Relaxed point defects in InScAuAgO4 (R3m)

Each is one defect in a periodic cell, named by the atoms that it adds and removes. Nearby atoms may have rearranged, and its site needn't be the most stable one. Unless it was free, the lattice is the bulk crystal's, which may come from another functional.

Sc in place of one O atom (Ag9Au9In9O35Sc10, charge +3), loosely relaxed in r2SCAN+rVV10:
72
Lattice="-4.864 -8.4246 0 4.864 -8.4246 0 -1.6213 0.9361 12.3869" pbc="T T T"
In 1.647 -8.455 0.03
In -1.602 -2.836 0.008
In 1.632 -2.845 0.002
In -1.606 -14.058 0.09
In -3.217 -5.637 0.099
In 0.018 -5.638 0.087
In 0.007 -0.035 0.079
O -1.587 -10.117 0.884
O 1.601 -10.32 1.086
O -3.081 -7.621 1.15
O -0.112 -7.619 1.134
O -1.601 -4.706 1.142
O 0.045 -1.907 1.114
O 0.014 -13.089 1.164
O 3.249 -7.522 1.171
O 1.643 -4.675 1.182
Sc -1.586 -8.711 2.252
Au 1.57 -10.297 3.114
Au 0.033 -1.896 3.141
Au -0.043 -13.055 3.211
Au 3.234 -7.5 3.209
Au -3.553 -7.251 3.195
Au 0.334 -7.228 3.208
Au -1.609 -4.672 3.174
Au 1.654 -4.636 3.237
Au -1.648 -10.7 4.034
O 1.624 -10.289 5.135
O -0.074 -13.112 5.244
O 3.205 -7.457 5.23
O -3.312 -7.405 5.197
O 0.043 -7.403 5.212
O -1.623 -4.672 5.19
O -0.052 -1.895 5.159
O 1.637 -4.694 5.276
Sc 1.601 -12.157 6.15
Sc -3.34 -9.33 6.109
Sc 0.064 -9.322 6.138
Sc -0.029 -14.966 6.244
Sc 3.217 -9.371 6.156
Sc -1.639 -6.526 6.201
Sc -0.024 -3.74 6.222
Sc 1.603 -6.544 6.3
Sc -1.642 -12.274 6.425
O -1.644 -8.507 7.001
O -0.043 -11.164 7.14
O -4.872 -8.451 7.139
O -3.229 -11.155 7.154
O 1.59 -8.458 7.203
O -3.255 -5.583 7.184
O -1.658 -2.8 7.189
O -1.629 -14.076 7.332
O -0.041 -5.603 7.254
Ag -1.47 -8.542 9.061
Ag -3.235 -11.206 9.241
Ag 0.009 -11.223 9.233
Ag -5.02 -8.53 9.165
Ag -3.228 -5.454 9.216
Ag 1.611 -8.461 9.275
Ag -0.033 -5.608 9.319
Ag -1.636 -2.828 9.256
Ag -1.601 -14.073 9.385
O -1.461 -8.488 11.144
O -4.992 -8.491 11.217
O -3.23 -11.269 11.333
O 0.034 -11.293 11.322
O 1.648 -8.442 11.349
O -3.224 -5.553 11.292
O -1.605 -2.861 11.338
O -1.577 -14.073 11.45
O -0.002 -5.637 11.408
In -3.218 -7.557 11.709
In -1.589 -10.331 12.345

Sc in place of one Ag atom (Ag8Au9In9O36Sc10, charge +2), loosely relaxed in r2SCAN+rVV10:
72
Lattice="-4.864 -8.4246 0 4.864 -8.4246 0 -1.6213 0.9361 12.3869" pbc="T T T"
In -1.611 -14.043 0.027
In 0.014 -11.222 0.008
In -3.232 -5.607 0.031
In 0.012 -5.622 0.032
In -1.614 -2.802 0.007
In -3.229 -11.242 0.063
O 0.001 -13.089 1.09
O -1.624 -10.262 1.053
O 1.635 -10.282 1.072
O -3.228 -7.522 1.057
O 0.003 -7.503 1.081
O 3.254 -7.499 1.086
O -1.602 -4.667 1.089
O 1.631 -4.684 1.101
O 0.024 -1.845 1.058
Au -0.003 -13.096 3.144
Au -1.628 -10.27 3.118
Au 1.62 -10.284 3.121
Au -3.254 -7.5 3.13
Au -0.002 -7.492 3.135
Au 3.26 -7.484 3.144
Au -1.616 -4.657 3.142
Au 0.012 -1.839 3.127
Au 1.625 -4.669 3.152
O -0.002 -13.101 5.188
O -1.622 -10.289 5.164
O 1.606 -10.294 5.161
O -3.279 -7.473 5.187
O 0.007 -7.482 5.176
O 3.275 -7.465 5.195
O 1.621 -4.651 5.19
O -1.624 -4.646 5.182
O 0.004 -1.843 5.179
Sc 3.204 -9.354 6.047
Sc -3.212 -9.35 6.091
Sc -1.62 -6.53 6.138
Sc 0 -14.933 6.191
Sc -1.616 -12.156 6.167
Sc 1.612 -12.159 6.168
Sc -0.006 -9.347 6.169
Sc 1.617 -6.528 6.155
Sc -0.001 -3.733 6.158
O -1.627 -14.02 7.194
O -3.256 -11.187 7.21
O -0.003 -11.218 7.183
O -1.635 -8.415 7.169
O 1.643 -8.426 7.177
O -3.233 -5.596 7.188
O -0.004 -5.602 7.177
O -1.613 -2.753 7.208
O -4.871 -8.423 7.379
Ag -1.623 -13.997 9.242
Ag -3.199 -11.28 9.244
Ag -0.001 -11.238 9.236
Sc -5.025 -9.045 9.187
Ag -1.618 -8.43 9.208
Ag 1.635 -8.432 9.209
Ag -3.232 -5.584 9.236
Ag -0.001 -5.625 9.232
Ag -1.708 -2.953 9.241
O -4.86 -8.447 11.077
O -1.606 -14.027 11.302
O -3.25 -11.216 11.29
O 0.01 -11.229 11.301
O -1.615 -8.423 11.262
O 1.651 -8.425 11.258
O -3.234 -5.598 11.296
O 0.013 -5.605 11.299
O -1.593 -2.794 11.286
In -3.229 -7.476 12.349
In -1.613 -15.898 12.371
In 0.01 -7.481 12.386

Au in place of one O atom (Ag9Au10In9O35Sc9, charge +1), loosely relaxed in r2SCAN+rVV10:
72
Lattice="-4.864 -8.4246 0 4.864 -8.4246 0 -1.6213 0.9361 12.3869" pbc="T T T"
In -1.612 -13.963 0.048
In 1.642 -13.973 0.04
In 0.025 -11.178 0.031
In 3.264 -11.182 0.02
In -0.03 -16.757 0.068
In 0.039 -5.54 0.08
In -1.508 -8.325 0.252
O 0.084 -1.817 1.013
O 0.021 -13.042 1.114
O -1.657 -10.272 1.065
O 1.651 -10.231 1.089
O -3.241 -7.439 1.123
O 3.239 -7.419 1.101
O -1.607 -4.618 1.126
O 1.653 -4.54 1.074
O 0.114 -7.395 1.181
Au -1.639 -10.304 3.132
Au 1.611 -10.274 3.136
Au 3.229 -7.437 3.14
Au 1.635 -4.615 3.133
Au 0.053 -1.881 3.075
Au 0.01 -13.081 3.161
Au -3.245 -7.443 3.173
Au 0.048 -7.447 3.228
Au -1.627 -4.663 3.174
O 0.003 -1.927 5.113
O 0.001 -13.127 5.191
O -1.596 -10.308 5.167
O 1.564 -10.33 5.163
O -3.22 -7.459 5.195
O 3.216 -7.447 5.159
O -1.642 -4.723 5.205
O 1.617 -4.714 5.173
O -0.016 -7.502 5.25
Sc 3.224 -9.358 5.988
Sc -1.625 -12.189 6.145
Sc -3.244 -9.363 6.09
Sc -0.008 -3.773 6.136
Sc 1.606 -12.19 6.171
Sc -0.009 -9.38 6.23
Sc -4.872 -6.571 6.207
Sc -1.627 -6.57 6.243
Sc 1.614 -6.564 6.216
O -4.883 -8.453 7.052
O -1.624 -14.048 7.21
O -0.015 -11.262 7.207
O -3.248 -11.248 7.156
O -1.658 -8.464 7.22
O 1.665 -8.467 7.169
O -3.264 -5.632 7.246
O 0.002 -5.61 7.222
O -1.633 -2.82 7.163
Ag -0.34 -1.311 8.726
Ag -3.057 -11.365 9.204
Ag 1.698 -8.444 9.226
Ag -1.996 -3.231 9.23
Ag -1.594 -14.047 9.264
Ag -0.033 -11.22 9.255
Ag -1.701 -8.416 9.28
Ag -3.284 -5.715 9.301
Ag 0.014 -5.589 9.27
Au -4.696 -7.936 10.448
O -1.608 -13.958 11.338
O -3.173 -11.201 11.269
O 0.018 -11.179 11.317
O 1.656 -8.376 11.302
O 0.014 -5.547 11.333
O -1.652 -2.804 11.28
O -1.628 -8.352 11.36
O -3.205 -5.576 11.384
In -4.84 -10.235 12.221
In 0.033 -7.433 12.374

Au in place of one In atom (Ag9Au10In8O36Sc9, charge -2), loosely relaxed in r2SCAN+rVV10:
72
Lattice="-4.864 -8.4246 0 4.864 -8.4246 0 -1.6213 0.9361 12.3869" pbc="T T T"
In 1.6 -14.07 0.001
In 0.004 -11.236 0.012
In -0.007 -5.612 0.009
In -1.651 -8.41 0.073
In 1.595 -2.793 0.07
O 3.246 -7.499 1.014
O -0.025 -13.1 1.108
O -1.61 -10.306 1.138
O 1.604 -10.282 1.104
O 0.082 -7.493 1.067
O -1.625 -4.672 1.073
O 1.666 -4.748 1.066
O -0.016 -2.214 1.248
O -2.932 -7.288 1.257
Au -0.003 -13.105 3.136
Au 1.618 -10.294 3.131
Au 0.049 -7.494 3.103
Au 3.3 -7.527 3.054
Au -1.612 -4.679 3.121
Au 1.656 -4.717 3.103
Au -1.625 -10.293 3.171
Au -3.125 -7.424 3.228
Au 0.011 -2.02 3.224
O -0.026 -7.494 5.142
O 3.284 -7.506 5.108
O 1.618 -4.643 5.141
O 0.015 -13.098 5.173
O -1.643 -10.275 5.209
O 1.628 -10.302 5.171
O -1.617 -4.676 5.177
O 0.038 -1.848 5.247
O -3.246 -7.523 5.251
Sc 1.632 -6.549 6.045
Sc -1.615 -12.164 6.144
Sc 0.005 -9.358 6.148
Sc 3.254 -9.352 6.142
Sc 0 -14.981 6.15
Sc 1.626 -12.165 6.163
Sc -1.619 -6.55 6.162
Sc 0.003 -3.74 6.166
Sc -3.241 -9.358 6.265
O -1.641 -14.058 7.081
O 1.638 -8.389 7.079
O 0.029 -5.629 7.132
O -3.229 -11.262 7.205
O 0.003 -11.228 7.165
O -4.894 -8.403 7.215
O -1.585 -8.413 7.204
O -3.243 -5.609 7.169
O -1.623 -2.803 7.167
Ag -1.621 -13.871 9.113
Ag 1.499 -8.491 9.112
Ag -3.239 -5.619 9.234
Ag 0.018 -5.625 9.194
Ag -1.613 -2.805 9.23
Ag -3.256 -11.213 9.271
Ag -0.009 -11.223 9.255
Ag -4.927 -8.382 9.284
Ag -1.647 -8.419 9.271
O -1.61 -13.663 11.103
O 1.244 -8.652 11.086
O -3.287 -11.168 11.331
O 0 -11.242 11.333
O -4.826 -8.444 11.333
O -1.711 -8.42 11.331
O -3.222 -5.624 11.287
O -0.016 -5.606 11.252
O -1.603 -2.82 11.283
In -3.215 -13.124 12.319
In 0.024 -7.504 12.317
Au 3.245 -7.5 12.321
In 1.636 -10.262 12.382

Au in place of one In atom (Ag9Au10In8O36Sc9, charge -1, atomic moments summing to 1 μB), loosely relaxed in r2SCAN+rVV10:
72
Lattice="-4.864 -8.4246 0 4.864 -8.4246 0 -1.6213 0.9361 12.3869" pbc="T T T"
In -0.005 -11.236 0.007
In 0 -5.615 0
In 1.61 -2.8 0.014
In -1.632 -8.409 0.064
In -3.237 -5.63 0.058
O -0.021 -13.102 1.109
O -1.627 -10.314 1.11
O 1.613 -10.3 1.078
O 0.076 -7.487 1.071
O 3.221 -7.506 1.059
O 1.628 -4.686 1.078
O -1.586 -4.623 1.078
O -0.025 -1.917 1.085
O -2.954 -7.319 1.25
Au 1.619 -10.302 3.113
Au 0.046 -7.482 3.113
Au 3.274 -7.506 3.098
Au 1.631 -4.672 3.12
Au -1.594 -4.637 3.126
Au 0.003 -1.862 3.12
Au -0.011 -13.107 3.15
Au -1.629 -10.302 3.151
Au -3.128 -7.414 3.229
O 1.626 -10.311 5.148
O -0.011 -7.48 5.15
O 3.28 -7.473 5.14
O 0.005 -13.111 5.187
O -1.632 -10.294 5.186
O -3.251 -7.496 5.247
O -1.615 -4.678 5.169
O 1.636 -4.661 5.156
O 0.034 -1.863 5.164
Sc 0.007 -9.358 6.128
Sc 3.255 -9.357 6.109
Sc 1.632 -6.548 6.105
Sc 0.007 -3.74 6.146
Sc -1.612 -12.166 6.169
Sc -3.238 -9.359 6.211
Sc -4.861 -6.551 6.197
Sc -1.614 -6.549 6.17
Sc -3.235 -3.741 6.16
O 1.641 -8.415 7.083
O 0.021 -5.616 7.149
O -1.611 -2.796 7.148
O -1.636 -14.045 7.167
O -3.241 -11.246 7.184
O 0.009 -11.224 7.165
O -4.886 -8.434 7.191
O -1.592 -8.426 7.181
O -3.23 -5.6 7.187
Ag 1.502 -8.5 9.113
Ag -1.62 -14.03 9.234
Ag -0.025 -11.259 9.237
Ag -3.249 -11.241 9.245
Ag -1.649 -8.431 9.246
Ag -3.238 -5.608 9.246
Ag 0.019 -5.61 9.209
Ag -1.605 -2.796 9.21
Ag -4.896 -8.409 9.257
O 1.297 -8.614 11.1
O -1.607 -13.989 11.293
O -0.043 -11.294 11.31
O -3.256 -11.23 11.311
O -4.842 -8.423 11.32
O -1.706 -8.431 11.312
O -3.233 -5.611 11.304
O 0.002 -5.602 11.275
O -1.605 -2.813 11.276
In 1.608 -10.284 12.325
In 0.005 -7.51 12.317
Au 3.239 -7.492 12.375
In 1.626 -4.693 12.384

In in place of one O atom (Ag9Au9In10O35Sc9, charge +1), loosely relaxed in r2SCAN+rVV10:
72
Lattice="-4.864 -8.4246 0 4.864 -8.4246 0 -1.6213 0.9361 12.3869" pbc="T T T"
In -3.212 -11.165 0.012
In 0.006 -11.124 0.031
In 1.66 -8.343 0.007
In 0.029 -5.537 0.031
In -1.597 -13.958 0.066
In 1.639 -13.974 0.107
O -3.119 -7.541 0.933
O -1.628 -10.087 1.004
O -0.012 -7.446 1.044
O 1.649 -10.206 1.098
O 3.287 -7.435 1.113
O -1.583 -4.587 1.135
O 0.024 -1.809 1.099
O -0.02 -12.949 1.182
O 1.641 -4.606 1.163
In -2.367 -8.836 2.629
Au 1.632 -10.281 3.119
Au 0.052 -7.452 3.098
Au 3.267 -7.523 3.146
Au 0.014 -1.912 3.139
Au -0.121 -12.879 3.225
Au 1.634 -4.71 3.203
Au -1.572 -4.617 3.17
Au -3.603 -6.643 3.262
Au -1.601 -10.772 4.199
O 1.645 -10.408 5.141
O 0.027 -7.554 5.142
O -0.053 -13.163 5.241
O 3.233 -7.577 5.171
O -1.601 -4.763 5.194
O 1.651 -4.798 5.241
O 0.005 -1.992 5.177
O -3.232 -7.621 5.288
Sc 0.079 -9.436 6.15
Sc -4.839 -6.669 6.148
Sc -1.619 -1.045 6.11
Sc -3.311 -9.433 6.245
Sc -1.622 -6.664 6.17
Sc 1.616 -6.662 6.19
Sc 0.003 -3.855 6.203
Sc -3.228 -3.831 6.194
Sc -1.617 -12.379 6.435
O -1.574 -8.611 7.085
O -3.221 -11.309 7.194
O -0.01 -11.274 7.175
O -4.901 -8.537 7.15
O 1.622 -8.547 7.156
O -3.241 -5.688 7.156
O 0.001 -5.729 7.205
O -1.62 -2.889 7.178
O -1.606 -14.229 7.258
Ag -1.492 -8.524 9.147
Ag -4.952 -8.52 9.181
Ag 1.63 -8.468 9.23
Ag -3.222 -5.49 9.194
Ag -1.609 -2.821 9.247
Ag -1.611 -14.077 9.309
Ag -3.226 -11.242 9.269
Ag 0.013 -11.231 9.266
Ag 0.019 -5.622 9.267
O -4.903 -8.415 11.201
O -1.504 -8.374 11.205
O -3.211 -5.431 11.247
O -3.216 -11.171 11.334
O 1.642 -8.359 11.299
O 0.04 -5.526 11.334
O -1.588 -2.743 11.322
O -1.602 -13.927 11.363
O -0.001 -11.182 11.351
In -3.194 -7.405 12.026
In -1.593 -15.85 12.351
In 1.639 -10.23 12.38

In in place of one O atom (Ag9Au9In10O35Sc9, charge +3), loosely relaxed in r2SCAN+rVV10:
72
Lattice="-4.864 -8.4246 0 4.864 -8.4246 0 -1.6213 0.9361 12.3869" pbc="T T T"
In 1.532 -8.374 0.002
In 4.763 -8.374 0.038
In -0.076 -5.575 0.039
In 3.157 -5.575 0.02
In -0.104 -11.176 0.075
O -0.076 -13.084 1.143
O -1.795 -10.198 1.069
O 1.559 -10.24 1.121
O -0.109 -7.469 1.103
O -3.31 -7.413 1.105
O 3.149 -7.448 1.126
O -1.711 -4.628 1.1
O 1.548 -4.611 1.11
O -0.101 -1.863 1.1
In -2.544 -9.739 2.951
Au 1.756 -10.196 3.139
Au -0.01 -7.514 3.136
Au -3.274 -7.257 3.132
Au -1.623 -4.663 3.129
Au 1.646 -4.676 3.143
Au -0.191 -1.985 3.124
Au 0.027 -13.281 3.165
Au 3.235 -7.495 3.153
Au -0.696 -10.862 4.156
O 0.092 -1.911 5.146
O 0.097 -13.207 5.207
O 1.746 -10.312 5.192
O 0.102 -7.565 5.174
O -3.172 -7.523 5.156
O 3.357 -7.54 5.176
O -1.533 -4.717 5.155
O 1.743 -4.723 5.18
Sc 1.711 -6.598 6.11
Sc -4.766 -6.606 6.215
Sc -1.515 -6.59 6.152
Sc -3.125 -3.802 6.208
Sc 0.093 -3.808 6.166
Sc -1.52 -0.984 6.171
Sc -3.237 -9.36 6.294
Sc -1.546 -12.349 6.352
Sc 0.205 -9.33 6.352
O 0.054 -11.256 7.144
O -3.111 -11.24 7.13
O -1.544 -8.526 7.119
O -1.541 -14.148 7.227
O -4.771 -8.479 7.204
O 1.766 -8.432 7.217
O -3.131 -5.67 7.177
O 0.096 -5.668 7.158
O -1.513 -2.858 7.168
Ag -3.178 -11.228 9.234
Ag -0.032 -11.211 9.238
Ag -1.596 -8.476 9.222
Ag -3.206 -5.59 9.233
Ag 0.001 -5.615 9.237
Ag -1.618 -2.84 9.228
Ag -1.639 -14.078 9.286
Ag -4.902 -8.412 9.259
Ag 1.646 -8.396 9.276
O -1.708 -14 11.339
O -3.292 -11.195 11.315
O -0.125 -11.166 11.315
O -4.997 -8.355 11.307
O -1.69 -8.406 11.302
O 1.539 -8.374 11.329
O -0.085 -5.566 11.318
O -3.316 -5.542 11.296
O -1.72 -2.787 11.292
In 1.521 -10.262 12.35
In -3.323 -7.428 12.286
In -0.094 -1.844 12.295
In -0.084 -13.039 12.357

In in place of one O atom (Ag9Au9In10O35Sc9, charge -1), loosely relaxed in r2SCAN+rVV10:
72
Lattice="-4.864 -8.4246 0 4.864 -8.4246 0 -1.6213 0.9361 12.3869" pbc="T T T"
In -1.51 -14.031 0.039
In -1.515 -8.453 0.01
In 0.107 -5.604 0.008
In -1.517 -2.797 0.03
In 1.748 -8.409 0.117
In -3.137 -5.61 0.072
In -3.133 -11.201 0.162
O 0.099 -13.077 1.119
O 1.722 -10.328 1.147
O -3.148 -7.49 1.1
O 0.073 -7.47 1.104
O 3.431 -7.485 1.085
O -1.5 -4.67 1.121
O 1.725 -4.686 1.136
O 0.077 -1.848 1.144
O -1.458 -10.307 1.166
Au -3.197 -7.482 3.135
Au 0.023 -7.468 3.142
Au 3.324 -7.474 3.122
Au 0.048 -13.09 3.161
Au -1.537 -10.312 3.192
Au 1.656 -10.348 3.169
Au -1.562 -4.676 3.169
Au 1.658 -4.689 3.176
Au 0.037 -1.882 3.168
O 3.197 -7.464 5.145
O -0.006 -13.108 5.19
O -1.648 -10.322 5.207
O 1.588 -10.349 5.186
O -3.239 -7.486 5.165
O -0.013 -7.488 5.164
O -1.628 -4.677 5.205
O 1.589 -4.685 5.202
O 0.014 -1.944 5.186
Sc 3.248 -9.382 6.05
Sc -1.637 -12.182 6.163
Sc -3.274 -9.359 6.205
Sc -0.02 -9.373 6.162
Sc -4.874 -6.587 6.154
Sc -1.636 -6.568 6.153
Sc 1.591 -6.564 6.158
Sc -3.256 -3.763 6.208
Sc -0.017 -3.764 6.238
O -4.907 -8.438 7.046
O -1.608 -8.422 7.125
O 1.572 -8.441 7.127
O -1.638 -14.049 7.176
O -3.248 -11.254 7.213
O -0.019 -11.256 7.195
O -3.26 -5.64 7.193
O -0.019 -5.649 7.206
O -1.638 -2.796 7.185
Ag 2.977 -8.149 8.774
Ag -1.583 -13.857 9.24
Ag 0.038 -11.398 9.249
Ag -2.059 -8.305 9.193
Ag -3.229 -11.219 9.279
Ag -3.223 -5.595 9.253
Ag 0.039 -5.641 9.27
Ag -1.547 -2.705 9.261
Ag 0.528 -8.679 9.452
In -4.559 -8.55 9.951
O -1.507 -13.962 11.311
O 0.118 -11.261 11.319
O -1.414 -8.412 11.336
O -3.146 -5.586 11.324
O 0.112 -5.602 11.345
O -3.168 -11.209 11.361
O 1.657 -8.441 11.354
O -1.477 -2.777 11.353
In -6.346 -7.52 12.259
In -1.495 -10.284 12.384

In in place of one O atom (Ag9Au9In10O35Sc9, charge -3), loosely relaxed in r2SCAN+rVV10:
72
Lattice="-4.864 -8.4246 0 4.864 -8.4246 0 -1.6213 0.9361 12.3869" pbc="T T T"
In 1.604 -13.934 0.031
In -0.018 -11.115 0.037
In 3.224 -11.117 0.039
In -1.638 -8.337 0.017
In -1.645 -13.918 0.112
In -0.008 -5.497 0.135
O -1.662 -10.215 1.128
O 1.604 -10.202 1.144
O -3.266 -7.363 1.144
O -0.01 -7.408 1.145
O 3.232 -7.409 1.105
O 1.61 -4.479 1.119
O 0.006 -1.782 1.109
O 0.016 -12.987 1.157
O -1.676 -4.561 1.168
Au 3.223 -7.439 3.132
Au 1.626 -4.593 3.147
Au 0.013 -1.85 3.126
Au 0.021 -13.04 3.177
Au -1.614 -10.269 3.153
Au 1.602 -10.266 3.168
Au 0 -7.455 3.186
Au -3.226 -7.4 3.163
Au -1.645 -4.653 3.187
O 0.024 -1.925 5.147
O 0.024 -13.108 5.193
O -1.565 -10.319 5.182
O 1.603 -10.33 5.189
O -3.163 -7.462 5.182
O 0.015 -7.487 5.22
O 3.211 -7.458 5.15
O -1.606 -4.744 5.203
O 1.646 -4.744 5.169
Sc -3.212 -9.359 6.134
Sc 3.255 -9.358 6.103
Sc 0.024 -3.78 6.111
Sc -1.608 -12.188 6.157
Sc 0.02 -9.363 6.232
Sc -4.843 -6.586 6.158
Sc 1.637 -6.583 6.237
Sc -3.214 -3.768 6.182
Sc -1.595 -6.587 6.27
O -4.854 -8.432 6.969
O -3.225 -11.286 7.109
O 1.645 -8.455 7.15
O -1.592 -2.853 7.117
O -1.6 -14.048 7.167
O 0.017 -11.262 7.207
O -1.594 -8.461 7.173
O -3.234 -5.626 7.184
O 0.028 -5.608 7.222
Ag -0.015 -1.713 8.72
Ag -2.377 -8.722 9.241
Ag 2.334 -8.724 9.24
Ag -1.54 -14.148 9.264
Ag -2.784 -11.674 9.286
Ag -0.003 -11.194 9.267
Ag -3.316 -5.745 9.282
Ag 0.002 -5.445 9.291
Ag -2.094 -3.268 9.292
In -4.875 -7.965 10.057
O -0.016 -11.133 11.331
O -1.598 -8.337 11.339
O 1.556 -8.345 11.327
O -1.683 -13.853 11.375
O -3.19 -11.192 11.36
O -0.021 -5.467 11.368
O -3.209 -5.439 11.394
O -1.71 -2.776 11.369
In -4.881 -10.132 12.194
In -1.631 -15.827 12.366
In -0.018 -7.393 12.353

In in place of one O atom (Ag9Au9In10O35Sc9, charge -2, atomic moments summing to 0.8 μB), loosely relaxed in r2SCAN+rVV10:
72
Lattice="-4.864 -8.4246 0 4.864 -8.4246 0 -1.6213 0.9361 12.3869" pbc="T T T"
In -0.021 -16.783 0.026
In 1.613 -13.946 0.042
In -0.014 -11.129 0.043
In 3.219 -11.133 0.036
In -1.617 -8.331 0.042
In -1.643 -13.938 0.091
In 0 -5.506 0.136
O 0.003 -13.004 1.137
O -1.666 -10.226 1.116
O 1.606 -10.221 1.145
O -3.266 -7.377 1.138
O -0.001 -7.412 1.147
O 3.232 -7.41 1.103
O 1.625 -4.509 1.122
O 0 -1.808 1.118
O -1.665 -4.57 1.168
Au -1.618 -10.289 3.146
Au 3.223 -7.44 3.13
Au 0.013 -1.884 3.133
Au 0.008 -13.055 3.164
Au 1.602 -10.283 3.166
Au 0.005 -7.459 3.19
Au -3.225 -7.411 3.154
Au -1.635 -4.655 3.191
Au 1.63 -4.614 3.16
O 3.206 -7.452 5.145
O 0.014 -13.114 5.184
O -1.565 -10.338 5.175
O 1.595 -10.339 5.186
O -3.165 -7.455 5.168
O 0.013 -7.493 5.222
O -1.6 -4.739 5.212
O 1.637 -4.733 5.19
O 0.02 -1.963 5.151
Sc -3.214 -9.358 6.068
Sc 3.245 -9.358 6.058
Sc 0.016 -3.791 6.15
Sc -1.606 -12.198 6.161
Sc 0.017 -9.37 6.234
Sc -4.846 -6.586 6.152
Sc 1.632 -6.591 6.234
Sc -3.225 -3.775 6.172
Sc -1.6 -6.59 6.259
O -4.85 -8.447 6.936
O 1.652 -8.467 7.148
O -1.61 -2.853 7.141
O -1.597 -14.058 7.182
O -3.217 -11.275 7.156
O 0.012 -11.27 7.209
O -1.617 -8.477 7.158
O -3.241 -5.63 7.18
O 0.023 -5.627 7.237
Ag -0.045 -1.587 8.643
Ag -2.29 -8.559 9.232
Ag 2.342 -8.608 9.24
Ag -1.575 -14.096 9.264
Ag -2.87 -11.568 9.278
Ag -0.01 -11.215 9.266
Ag -3.295 -5.695 9.275
Ag -0.004 -5.515 9.296
Ag -2.04 -3.202 9.287
In -4.836 -7.914 10.114
O -3.209 -11.189 11.345
O -0.023 -11.153 11.33
O 1.559 -8.356 11.339
O -1.665 -13.885 11.357
O -1.592 -8.358 11.35
O -0.019 -5.489 11.364
O -3.203 -5.431 11.388
O -1.688 -2.774 11.366
In -4.888 -10.153 12.258
In -0.015 -7.411 12.368

In in place of one Au atom (Ag9Au8In10O36Sc9, charge +2), loosely relaxed in r2SCAN+rVV10:
72
Lattice="-4.864 -8.4246 0 4.864 -8.4246 0 -1.6213 0.9361 12.3869" pbc="T T T"
In -0.002 -16.845 0.004
In -3.241 -5.614 0.017
In -1.622 -2.803 0.023
O -0.019 -13.08 1.098
O -1.62 -10.305 1.112
O 1.582 -10.297 1.098
O -3.229 -7.502 1.095
O -0.021 -7.495 1.093
O 3.236 -7.487 1.097
O -1.618 -4.677 1.106
O 1.63 -4.655 1.094
O 0.03 -1.873 1.096
Au -0.056 -13.051 3.13
In -1.511 -10.534 3.139
Au 1.512 -10.283 3.126
Au -3.199 -7.527 3.128
Au -0.057 -7.532 3.128
Au 3.235 -7.483 3.124
Au -1.617 -4.666 3.132
Au 1.677 -4.605 3.128
Au 0.099 -1.853 3.125
O -0.027 -13.081 5.148
O -1.61 -10.312 5.141
O 1.584 -10.287 5.141
O -3.23 -7.513 5.148
O -0.003 -7.516 5.148
O 3.243 -7.485 5.136
O -1.618 -4.676 5.145
O 1.662 -4.654 5.149
O 0.037 -1.863 5.14
Sc 0.004 -14.98 6.143
Sc 3.246 -9.358 6.133
Sc 1.623 -6.556 6.147
Sc -3.247 -9.353 6.214
Sc 0.011 -9.355 6.239
Sc -1.617 -6.55 6.151
Sc -3.237 -3.745 6.16
Sc 0 -3.743 6.151
Sc -1.62 -12.184 6.278
O -4.874 -8.423 7.149
O -3.248 -5.618 7.141
O 0.011 -5.616 7.144
O -1.618 -2.797 7.137
O -1.617 -14.068 7.171
O -3.252 -11.235 7.174
O 0.019 -11.236 7.19
O -1.621 -8.416 7.171
O 1.641 -8.421 7.162
Ag -1.611 -14.062 9.242
Ag -3.263 -11.251 9.227
Ag -4.893 -8.406 9.214
Ag -1.612 -8.394 9.227
Ag 1.641 -8.427 9.238
Ag -3.249 -5.595 9.213
Ag -0.003 -5.612 9.22
Ag -1.642 -2.805 9.21
Ag 0.044 -11.248 9.25
O -1.615 -14.034 11.321
O -3.247 -11.236 11.292
O 0.016 -11.238 11.318
O -4.867 -8.417 11.291
O -1.623 -8.415 11.296
O 1.618 -8.429 11.322
O -3.249 -5.6 11.294
O -0.009 -5.61 11.305
O -1.64 -2.808 11.294
In -1.619 -10.298 12.321
In -3.247 -7.477 12.345
In -0.011 -1.872 12.328
In -0.006 -7.482 12.386
In -1.627 -4.675 12.38
In 1.616 -4.683 12.377
